Relaxed structures: amorphous B44Si39P17 oxide

A learned potential made each cell by melting and quenching, and DFT then relaxed it at 0 K.

A cell of the glass, with its volume free (B16O67P6Si14), relaxed in r2SCAN+rVV10:
103
Lattice="11.1683 0 0 0 11.1683 0 0 0 11.1683" pbc="T T T"
O 9.738 3.803 0.031
O 7.49 0.262 0.091
O 7.463 2.71 0.09
O 10.525 6.072 0.085
Si 2.462 1.668 0.374
O 3.893 7.457 0.411
O 10.11 10.523 0.397
B 4.069 10.646 0.354
O 1.094 0.857 0.621
O 3.747 0.759 0.689
Si 0.527 10.521 0.704
Si 8.829 0.164 0.946
P 8.716 3.071 0.896
B 1.695 4.12 0.88
O 9.372 1.681 1.248
O 2.464 3.033 1.246
O 4.255 9.761 1.383
Si 11.12 5.983 1.565
O 1.337 5.091 1.727
P 4.233 8.239 1.764
O 0.381 7.489 1.958
O 8.399 3.786 2.207
O 0.972 9.982 2.157
O 8.525 10.532 2.371
O 5.41 7.772 2.461
O 2.892 8.116 2.546
O 10.114 5.431 2.662
Si 1.321 8.503 2.719
B 9.56 4.27 3.187
O 10.38 3.153 3.457
O 9.948 0.781 3.822
P 8.975 10.812 3.806
O 0.996 8.54 4.296
B 10.166 2.178 4.41
O 9.666 9.554 4.387
O 8.938 4.751 4.537
O 7.665 11.043 4.55
O 8.722 2.351 5.12
O 5.051 5.383 5.084
Si 11.097 9.291 5.226
O 11.163 2.103 5.419
O 5.775 1.452 5.537
B 6.338 5.316 5.535
P 8.462 3.768 5.581
O 6.921 4.04 5.711
O 0.482 10.69 5.74
Si 6.748 0.206 5.861
O 4.081 3.112 5.896
O 2.413 5.239 5.934
O 7.011 6.414 5.941
Si 3.916 4.719 6.02
O 5.735 10.091 5.965
B 5.092 2.307 6.357
Si 0.298 0.957 6.484
O 10.774 8.338 6.467
O 0.161 4.819 6.656
B 1.294 5.565 6.685
O 4.519 8.065 6.943
O 9.035 3.899 7.021
O 7.693 0.277 7.137
P 5.598 9.033 7.098
O 1.775 1.21 7.159
B 7.099 6.995 7.165
O 7.033 8.395 7.2
O 10.23 0.847 7.522
O 4.583 5.152 7.529
O 1.288 6.639 7.523
O 5.444 2.344 7.675
Si 10.418 4.247 7.883
Si 0.316 7.89 7.862
O 3.645 0.08 8.101
B 2.306 0.42 8.129
Si 8.878 0.36 8.264
O 7.249 6.297 8.308
O 5.532 9.863 8.434
O 0.259 3.09 8.518
O 1.427 8.872 8.486
O 2.66 4.21 8.572
O 9.22 10.038 8.796
P 4.066 4.74 8.9
O 10.223 7.869 8.875
B 4.416 10.498 8.945
B 5.511 2.464 9.009
O 9.998 5.12 9.12
O 1.482 11.091 9.101
B 9.19 8.733 9.185
O 8.428 1.414 9.391
Si 1.541 3.338 9.447
B 1.353 9.794 9.469
O 4.954 3.681 9.573
O 6.026 1.534 9.804
O 2.45 2.097 9.948
O 3.934 5.912 9.859
Si 7.474 6.756 9.884
O 8.128 8.241 9.887
O 4.137 10.211 10.241
B 7.353 1.45 10.397
O 5.99 6.941 10.54
B 9.638 5.207 10.551
O 1.273 4.233 10.736
O 8.247 5.622 10.665
B 4.685 6.797 10.682
O 1.163 9.493 10.782

A cell of the glass, with its volume free (B16O67P6Si14), relaxed in r2SCAN+rVV10:
103
Lattice="11.2157 0 0 0 11.2157 0 0 0 11.2157" pbc="T T T"
O 5.962 10.434 0.019
O 8.864 6.722 0.124
B 4.648 10.208 0.28
Si 8.843 2.903 0.694
O 1.337 4.898 0.808
O 3.955 11.178 0.904
O 3.967 2.32 1.139
B 0.297 10.001 1.204
O 8.988 4.369 1.322
O 5.044 7.111 1.308
O 10.749 0.074 1.406
Si 8.646 5.931 1.525
B 4.118 1.059 1.671
O 8.879 1.655 1.711
O 10.761 8.865 1.779
O 1.632 10.103 1.798
O 7.093 5.987 1.964
Si 1.585 5.301 2.356
P 10.129 0.987 2.463
O 11.063 2.304 2.464
O 3.187 5.451 2.544
P 6.012 6.971 2.512
O 9.571 6.64 2.626
O 0.959 6.746 2.71
Si 10.817 7.635 2.773
O 4.365 0.971 3.014
B 2.08 10.095 3.03
O 6.472 8.205 3.12
O 1.022 4.155 3.344
B 0.686 2.835 3.406
B 4.16 5.203 3.443
O 3.374 10.062 3.447
O 5.271 6.005 3.514
O 9.795 0.463 3.776
B 4.264 11.043 3.78
O 1.135 10.118 4.103
O 1.202 1.992 4.346
O 4.065 4.191 4.363
O 10.793 8.177 4.366
O 8.643 4.631 4.471
O 5.028 10.901 4.887
P 0.549 9.13 5.074
B 1.96 2.119 5.463
O 1.709 8.296 5.671
Si 3.407 4.406 5.823
O 2.856 5.93 5.805
P 8.279 4.82 5.855
O 2.496 0.965 5.964
O 2.231 3.326 6.063
O 11.043 9.937 6.121
Si 5.369 0.24 6.342
O 5.601 1.848 6.295
O 7.966 6.298 6.27
O 7.129 3.942 6.393
Si 1.921 6.959 6.623
O 9.516 4.395 6.817
O 6.672 10.723 6.886
O 4.552 4.19 6.96
O 0.466 6.339 7.047
Si 5.838 3.218 7.075
B 2.91 0.616 7.227
B 7.269 6.899 7.322
O 4.117 0.016 7.39
O 7.237 8.225 7.426
B 10.429 9.821 7.393
O 9.111 10.018 7.408
Si 7.579 9.763 7.787
O 2.362 7.197 8.143
O 6.684 6.057 8.219
O 2.051 0.885 8.261
P 9.785 4.343 8.348
O 0.033 9.494 8.397
O 10.696 3.087 8.501
O 6.161 2.935 8.645
Si 0.868 6.377 8.705
O 10.375 5.575 8.917
O 8.458 4.053 9.028
O 10.033 0.775 9.299
O 7.229 10.079 9.316
O 1.578 5.056 9.381
B 2.168 1.478 9.468
B 6.086 6.131 9.46
P 10.719 1.983 9.711
Si 7.037 3.682 9.767
O 5.347 7.181 9.849
O 0.497 7.434 9.874
Si 11.051 8.9 9.912
O 3.332 1.729 10.1
O 1.006 1.937 10.097
O 9.453 8.666 10.084
O 6.306 5.038 10.267
B 6.894 9.696 10.57
O 3.494 3.981 10.791
Si 2.366 5.134 10.782
O 10.126 2.792 10.885
B 8.609 7.993 10.893
O 7.465 2.794 11.036
O 3.054 6.576 10.975
O 0.46 9.86 11.001
B 3.583 2.661 11.092
Si 4.351 7.492 11.11
O 4.007 9.055 11.114
O 7.413 8.591 11.203

A cell of the glass, with its volume free (B16O67P6Si14), relaxed in r2SCAN+rVV10:
103
Lattice="11.326 0 0 0 11.326 0 0 0 11.326" pbc="T T T"
O 6.541 9.046 0.134
Si 8.742 3.126 0.249
O 10.255 3.683 0.302
O 3.506 4.732 0.518
O 5.232 6.724 0.696
Si 6.606 7.536 0.731
O 3.897 10.823 0.827
Si 1.969 4.376 0.933
O 7.451 0.421 1.075
Si 4.541 5.511 1.498
O 1.351 5.72 1.624
O 1.635 10.428 1.585
O 8.324 2.79 1.768
B 2.92 10.914 1.782
O 5.636 4.433 2.034
O 1.994 3.188 2.061
B 1.244 9.201 2.062
O 2.214 8.253 2.195
Si 7.398 1.542 2.258
O 7.04 7.672 2.302
O 5.889 2.077 2.396
O 11.28 8.908 2.407
Si 2.158 6.706 2.636
B 5.263 3.25 2.652
O 3.683 6.155 2.715
O 3.243 0.278 2.893
O 6.178 9.963 3.05
O 4.202 3.257 3.502
P 6.593 8.643 3.481
O 7.967 0.968 3.649
Si 2.608 3.133 3.563
B 10.618 8.775 3.592
B 2.378 0.503 3.934
O 9.91 7.633 3.867
O 1.444 6.637 4.101
O 2.16 1.78 4.333
O 5.496 7.84 4.281
O 2.034 4.359 4.408
O 7.834 8.558 4.437
O 10.64 9.771 4.529
O 1.751 10.771 4.52
B 8.758 7.501 4.572
B 1.291 5.433 4.712
O 6.548 2.567 5.114
Si 7.454 1.199 5.164
O 8.502 6.393 5.314
Si 0.348 10.705 5.336
O 11.097 0.875 5.492
O 0.324 5.325 5.681
O 6.666 11.222 5.676
Si 5.361 7.876 5.932
B 7.449 5.998 6.122
O 8.686 1.45 6.172
O 3.912 7.253 6.328
O 7.356 4.666 6.444
O 10.414 3.345 6.487
Si 6.304 3.447 6.463
O 6.494 6.889 6.521
O 5.409 9.39 6.461
Si 10.21 1.705 6.552
B 5.762 10.706 6.551
O 4.796 4.026 6.704
P 0.288 4.272 6.846
O 0.604 10.013 6.758
O 1.506 3.541 7.178
O 5.122 0.182 7.471
O 6.398 2.254 7.612
B 5.209 1.518 7.751
Si 3.241 7.288 7.803
B 4.219 3.59 7.906
O 1.988 6.235 7.94
O 10.633 1.159 8.009
O 11.072 5.26 7.976
O 2.556 8.736 7.996
Si 0.99 9.155 8.042
O 4.09 2.225 8.11
O 0.08 7.781 8.062
P 0.591 6.41 8.662
O 4.071 4.491 8.907
O 4.385 6.86 8.866
O 6.762 8.948 8.917
O 8.502 5.722 8.989
B 11.215 1.713 9.109
B 4.829 5.609 9.147
O 0.737 10.054 9.355
O 10.868 2.964 9.496
O 6.076 5.427 9.704
B 1.417 11.168 9.74
O 0.813 1.044 9.869
O 2.782 11.147 9.999
P 7.578 5.546 10.091
O 0.568 6.355 10.109
P 6.539 9.788 10.075
O 5.143 10.564 10.107
O 7.557 10.974 10.172
O 8.534 1.735 10.714
B 11.242 3.522 10.697
O 3.415 8.748 10.733
P 3.741 10.162 10.737
O 7.75 4.241 10.94
O 1.203 3.809 10.973
B 7.849 0.62 11.12
O 7.681 6.679 11.195

A cell of the glass, with its volume free (B16O67P6Si14), relaxed in r2SCAN+rVV10:
103
Lattice="11.1832 0 0 0 11.1832 0 0 0 11.1832" pbc="T T T"
O 5.029 0.877 0.384
O 5.76 6.497 0.468
B 9.087 8.686 0.506
O 7.606 1.285 0.584
P 6.205 1.722 0.569
B 10.832 5.793 0.615
B 2.173 6.018 0.579
O 10.598 0.961 0.687
O 7.913 8.012 0.751
O 0.865 6.36 0.887
O 3.234 6.612 1.237
O 10.039 8.686 1.483
O 9.921 5.626 1.633
Si 4.739 6.364 1.704
O 1.606 9.121 1.71
O 9.54 3.109 1.824
O 7.411 4.638 1.853
Si 10.228 1.677 2.057
O 5.95 2.543 2.067
O 4.975 4.837 2.295
Si 9.002 4.511 2.351
Si 0.167 8.622 2.379
P 6.206 3.943 2.577
B 1.615 10.076 2.73
O 5.283 7.41 2.843
O 9.24 0.692 2.914
O 0.352 1.913 2.996
O 2.629 10.837 3.165
O 1.984 5.44 3.265
O 0.186 7.299 3.311
O 0.354 9.956 3.38
O 7.588 8.588 3.937
O 8.867 4.651 3.951
O 6.513 3.884 4.057
P 1.286 6.435 4.063
Si 6.183 7.633 4.146
B 9.373 0.511 4.236
Si 0.358 1.984 4.628
O 2.241 7.581 4.615
Si 2.753 0.089 4.729
O 6.81 6.301 4.73
O 8.526 10.716 4.802
O 4.167 0.83 4.987
Si 7.63 4.904 5.047
O 10.16 1.185 5.086
P 8.336 9.261 5.102
O 1.562 1.064 5.187
O 0.284 3.465 5.155
O 5.331 8.539 5.206
O 0.487 5.894 5.266
O 9.642 8.556 5.455
O 2.861 9.918 5.651
B 0.758 4.557 5.926
Si 2.284 8.442 6.009
O 8.873 5.625 6.131
O 2.126 4.448 6.237
B 4.604 0.669 6.273
O 6.955 4.217 6.4
O 7.495 9.167 6.381
Si 5.868 9.441 6.442
O 0.784 8.747 6.537
O 5.68 11.007 6.462
O 4.382 4.552 6.796
Si 10.467 8.489 6.915
O 3.065 7.588 7.109
B 3.047 4.557 7.189
O 11.033 4.671 7.166
O 3.901 1.168 7.311
P 9.823 5.562 7.29
Si 5.842 4.815 7.387
O 6.093 6.487 7.465
O 10.219 7.038 7.592
O 5.461 8.852 7.881
O 9.879 9.584 7.929
B 4.167 1.73 8.537
O 2.797 4.552 8.534
P 5.595 7.47 8.542
O 9.075 5.136 8.584
B 2.893 7.62 8.572
O 5.429 2.194 8.743
O 6.06 4.432 8.948
O 2.84 8.954 9.029
O 1.947 6.712 9.102
O 4.297 7.066 9.154
O 3.164 1.971 9.412
B 2.355 5.447 9.448
B 1.88 9.746 9.511
Si 10.334 9.938 9.464
O 10.427 0.353 9.609
B 5.845 3.219 9.556
O 6.719 7.669 9.568
O 0.593 9.267 9.72
O 2.197 11.046 9.73
B 2.113 1.213 9.809
B 9.242 5.461 9.929
O 0.987 1.818 10.319
O 10.483 5.498 10.486
O 9.27 9.237 10.464
B 11.059 1.07 10.599
O 8.122 5.759 10.621
O 2.411 5.097 10.779
O 6.114 3.101 10.873
Si 7.128 6.959 11

A cell of the glass, with its volume free (B14O64P6Si14), relaxed in r2SCAN+rVV10:
98
Lattice="11.2874 0 0 0 11.2874 0 0 0 11.2874" pbc="T T T"
O 0.136 9.537 0.113
B 10.269 10.271 0.111
O 9.095 9.569 0.233
O 2.981 6.112 0.268
P 0.637 3.364 0.37
O 7.054 8.495 0.549
O 0.703 7.373 0.781
B 7.951 9.427 0.935
O 0.865 4.75 1.047
Si 1.656 6.157 1.183
O 1.248 2.348 1.379
O 7.672 10.127 2.085
O 2.067 6.369 2.741
O 5.773 8.754 2.679
O 7.054 6.316 2.769
O 11.091 0.626 2.893
Si 0.762 1.936 2.887
O 4.439 6.506 2.867
B 6.575 9.855 2.853
O 9.493 7.295 3.031
O 9.198 4.649 3.327
B 3.201 6.848 3.32
Si 5.815 7.261 3.274
B 0.17 10.701 3.416
Si 8.493 6.079 3.493
O 10.524 9.721 3.464
O 0.054 3.187 3.564
O 2.119 1.512 3.662
B 2.425 0.208 3.918
O 1.465 10.496 3.869
O 6.29 10.722 3.862
Si 9.847 8.444 4.14
O 3.707 11.178 4.193
Si 10.215 3.966 4.409
O 3.158 7.75 4.361
O 6.013 7.5 4.878
O 8.415 8.817 4.862
Si 5.149 11.181 4.868
O 8.259 6.267 5.122
O 10.85 7.807 5.234
O 9.354 2.944 5.311
O 10.977 5.114 5.26
O 5.681 1.278 5.489
Si 7.484 7.643 5.536
B 2.545 7.7 5.555
O 1.752 6.676 5.936
Si 0.138 6.489 5.968
O 4.931 10.058 6.104
B 9.367 1.89 6.189
O 2.77 8.755 6.448
O 8.191 1.244 6.487
O 10.568 1.49 6.733
Si 6.648 1.649 6.741
O 6.692 3.268 7.043
P 3.713 9.825 7.014
O 7.268 7.902 7.084
O 2.95 11.097 7.277
O 10.943 6.492 7.496
O 5.888 0.971 8.008
O 2.643 3.799 8.118
Si 11.133 1.636 8.252
O 4.286 9.239 8.33
O 8.161 9.942 8.324
P 7.724 8.562 8.418
O 0.188 3.26 8.45
P 6.437 3.89 8.476
O 6.57 5.337 8.465
O 1.176 0.82 8.561
B 2.466 0.287 8.724
O 5.051 3.3 8.89
P 1.494 3.916 8.984
O 8.809 7.557 8.952
Si 11.14 6.387 9.079
O 9.867 1.379 9.196
Si 4.98 1.663 9.196
O 3.489 1.138 9.257
O 6.498 8.246 9.32
O 7.458 3.125 9.437
O 1.108 5.383 9.365
O 2.413 10.297 9.528
O 9.857 5.703 9.814
B 8.727 6.453 9.821
O 0.202 7.804 9.773
P 3.684 9.492 9.844
O 3.171 8.054 10.237
B 7.22 2.042 10.318
B 9.518 1.143 10.495
O 5.944 1.566 10.514
O 1.692 3.291 10.466
O 7.709 6.297 10.693
Si 6.569 7.459 10.745
O 4.702 10.014 10.738
O 8.259 1.447 10.943
B 3.79 7.015 10.95
O 5.121 6.867 11.075
B 0.343 8.236 11.067
O 10.338 0.32 11.241
O 10.541 3.114 11.286

A cell of the glass, with its volume free (B16O65P6Si13), relaxed in r2SCAN+rVV10:
100
Lattice="11.0356 0 0 0 11.0356 0 0 0 11.0356" pbc="T T T"
B 9.742 3.681 0.24
O 8.377 4.115 0.154
O 4.111 6.612 0.248
Si 0.488 6.748 0.199
O 6.188 5.053 0.521
B 3.274 10.24 0.467
O 10.269 6.085 0.945
O 10.1 9.899 0.872
P 7.506 4.752 1.237
O 1.708 7.05 1.206
O 0.849 1.494 1.364
O 10.148 3.157 1.379
Si 3.188 6.54 1.597
O 1.397 3.831 1.717
O 8.065 6.007 1.846
O 3.284 10.006 1.808
B 0.425 2.756 1.958
B 9.468 6.569 2.024
O 9.239 7.997 2.016
B 9.611 9.265 1.957
B 2.629 3.899 2.235
O 3.318 5.084 2.247
O 7.218 3.739 2.379
O 3.332 2.776 2.67
O 3.791 7.565 2.657
Si 3.704 9.097 3.072
O 9.393 10.046 3.148
O 9.995 6.128 3.313
O 0.292 2.551 3.378
O 5.092 1.456 3.526
B 4.379 2.639 3.509
B 7.867 3.273 3.554
O 5.172 9.428 3.642
O 9.041 3.736 4.038
B 6.304 1.309 4.141
O 7.242 2.284 4.213
O 2.678 9.303 4.308
O 4.739 3.598 4.445
O 7.569 8.739 4.367
P 9.016 9.246 4.422
B 10.129 6.725 4.474
Si 10.346 2.88 4.561
O 10.021 8.134 4.597
O 6.667 0.15 4.761
Si 6.225 9.645 4.803
O 9.741 1.51 5.196
O 2.424 6.315 5.25
B 2.766 9.479 5.646
O 9.065 10.139 5.646
O 10.398 6.091 5.67
O 0.16 3.507 5.809
Si 4.386 3.652 6.005
O 0.495 10.718 6.031
O 2.802 3.561 6.137
Si 10.041 0.306 6.174
O 2.817 10.76 6.174
O 5.807 9.282 6.3
B 1.637 0.346 6.414
O 5.011 2.123 6.611
P 2.485 6.908 6.581
O 2.841 8.464 6.579
Si 1.397 3.142 6.773
O 5.1 4.739 6.88
O 1.536 1.545 7.045
O 5.562 7.028 6.986
P 10.537 6.72 7.116
O 1.06 6.958 7.317
B 5.574 8.323 7.282
O 9.721 7.896 7.358
O 9.673 0.66 7.682
B 4.873 5.944 7.653
O 3.375 6.293 7.67
P 5.106 1.684 8.058
O 10.254 5.52 8.074
O 1.215 3.86 8.203
O 4.588 0.27 8.342
O 6.556 1.787 8.588
O 5.337 8.78 8.562
O 4.184 2.694 8.788
O 5.31 5.719 9.046
Si 0.211 4.708 9.124
Si 9.837 0.456 9.274
Si 5.195 10.123 9.398
B 7.238 0.878 9.464
O 9.875 9.91 9.573
O 0.16 1.084 9.839
O 6.649 10.742 9.791
O 8.491 1.192 9.85
O 0.997 5.773 10.043
O 10.386 3.747 10.068
O 2.351 2.318 10.378
P 3.842 2.638 10.38
Si 4.925 5.449 10.546
O 0.019 8.143 10.553
O 3.941 4.124 10.718
B 10.345 9.276 10.68
O 4.326 9.854 10.704
O 2.185 10.796 10.889
Si 1.329 1.132 10.954
O 4.758 1.701 11.029
